Relaxed crystal structures

NaCaNi2F7 (Imma), relaxed in r2SCAN+U:
{"group": "Imma", "cell": {"a": 7.16, "b": 7.366, "c": 10.246}, "sites": [["Ni", "4a", 0, 0, 0], ["Ni", "4c", 0.25, 0.25, 0.25], ["Ca", "4b", 0, 0, 0.5], ["Na", "4d", 0.25, 0.25, 0.75], ["F", "4e", 0, 0.25, 0.6198], ["F", "4e", 0, 0.25, 0.9239], ["F", "4e", 0, 0.25, 0.3369], ["F", "16j", 0.2132, 0.0476, 0.1226]]}

K2AgNiF6 (P4/mbm), relaxed in r2SCAN+U:
{"group": "P4/mbm", "cell": {"a": 5.721, "c": 8.758}, "sites": [["K", "4f", 0, 0.5, 0.2764], ["Ag", "2a", 0, 0, 0], ["Ni", "2b", 0, 0, 0.5], ["F", "4e", 0, 0, 0.2742], ["F", "4g", 0.1835, 0.6835, 0], ["F", "4h", 0.2508, 0.7508, 0.5]]}

Na2CuNiF6 (P21/c), relaxed in r2SCAN+U:
{"group": "P2_1/c", "cell": {"a": 7.584, "b": 5.339, "c": 5.642, "beta": 90.56}, "sites": [["Ni", "2c", 0, 0, 0.5], ["Cu", "2d", 0.5, 0, 0.5], ["Na", "4e", 0.2499, 0.9824, 0.0681], ["F", "4e", 0.2502, 0.1066, 0.4666], ["F", "4e", 0.0538, 0.6982, 0.2975], ["F", "4e", 0.4461, 0.7097, 0.3277]]}

NiMn4F10 (P42/mnm), relaxed in r2SCAN+U:
{"group": "P4_2/mnm", "cell": {"a": 4.843, "c": 16.345}, "sites": [["Ni", "2a", 0, 0, 0], ["Mn", "4e", 0, 0, 0.1974], ["Mn", "4e", 0, 0, 0.402], ["F", "4f", 0.2947, 0.2947, 0], ["F", "8j", 0.3058, 0.3058, 0.1999], ["F", "8j", 0.3082, 0.3082, 0.4057]]}

Ni2Mn2FeF10 (P42/mnm), relaxed in r2SCAN+U:
{"group": "P4_2/mnm", "cell": {"a": 4.758, "c": 16.128}, "sites": [["Fe", "2a", 0, 0, 0], ["Ni", "4e", 0, 0, 0.2016], ["Mn", "4e", 0, 0, 0.3962], ["F", "4f", 0.2991, 0.2991, 0], ["F", "8j", 0.299, 0.299, 0.205], ["F", "8j", 0.3102, 0.3102, 0.3952]]}

LiNiF4 (I41md), relaxed in r2SCAN+U:
{"group": "I4_1md", "cell": {"a": 6.513, "c": 5.756}, "sites": [["Li", "4a", 0, 0, 0], ["Ni", "4a", 0, 0, 0.4834], ["F", "8b", 0, 0.1874, 0.7218], ["F", "8b", 0, 0.1908, 0.2596]]}

LiNiMn3F12 (Fdd2), relaxed in r2SCAN+U:
{"group": "Fdd2", "cell": {"a": 9.497, "b": 9.627, "c": 17.725}, "sites": [["Mn", "8a", 0, 0, 0], ["Mn", "8a", 0, 0, 0.3342], ["Mn", "8a", 0, 0, 0.6761], ["Li", "8a", 0, 0, 0.167], ["Ni", "8a", 0, 0, 0.5108], ["F", "16b", 0.1506, 0.1596, -0.0014], ["F", "16b", 0.1444, 0.1525, 0.1831], ["F", "16b", 0.1529, 0.1588, 0.3318], ["F", "16b", 0.1474, 0.1542, 0.5109], ["F", "16b", 0.1569, 0.1638, 0.667], ["F", "16b", 0.1547, 0.1629, 0.8466]]}

LiNiMnF6 (P42nm), relaxed in r2SCAN+U:
{"group": "P4_2nm", "cell": {"a": 4.731, "c": 8.871}, "sites": [["Mn", "2a", 0, 0, 0], ["Ni", "2a", 0, 0, 0.3399], ["Li", "2a", 0, 0, 0.6619], ["F", "4c", 0.3056, 0.3056, 0.0022], ["F", "4c", 0.3086, 0.3086, 0.3438], ["F", "4c", 0.3128, 0.3128, 0.6596]]}

Li3NiMn2F12 (I41md), relaxed in r2SCAN+U:
{"group": "I4_1md", "cell": {"a": 6.595, "c": 17.636}, "sites": [["Mn", "4a", 0, 0, 0.004], ["Mn", "4a", 0, 0, 0.5], ["Ni", "4a", 0, 0, 0.833], ["Li", "4a", 0, 0, 0.1678], ["Li", "4a", 0, 0, 0.3322], ["Li", "4a", 0, 0, 0.6713], ["F", "8b", 0, 0.3082, 0.9999], ["F", "8b", 0, 0.3088, 0.1725], ["F", "8b", 0, 0.3062, 0.3299], ["F", "8b", 0, 0.2755, 0.5015], ["F", "8b", 0, 0.3143, 0.6757], ["F", "8b", 0, 0.3128, 0.8284]]}

Li3NiMn2F12 (I41md), relaxed in HSE06:
{"group": "I4_1md", "cell": {"a": 6.651, "c": 17.709}, "sites": [["Mn", "4a", 0, 0, 0.004], ["Mn", "4a", 0, 0, 0.5015], ["Ni", "4a", 0, 0, 0.8332], ["Li", "4a", 0, 0, 0.1674], ["Li", "4a", 0, 0, 0.333], ["Li", "4a", 0, 0, 0.6731], ["F", "8b", 0, 0.3075, 1.0016], ["F", "8b", 0, 0.3117, 0.1733], ["F", "8b", 0, 0.3087, 0.3291], ["F", "8b", 0, 0.2717, 0.5027], ["F", "8b", 0, 0.317, 0.678], ["F", "8b", 0, 0.3146, 0.8288]]}
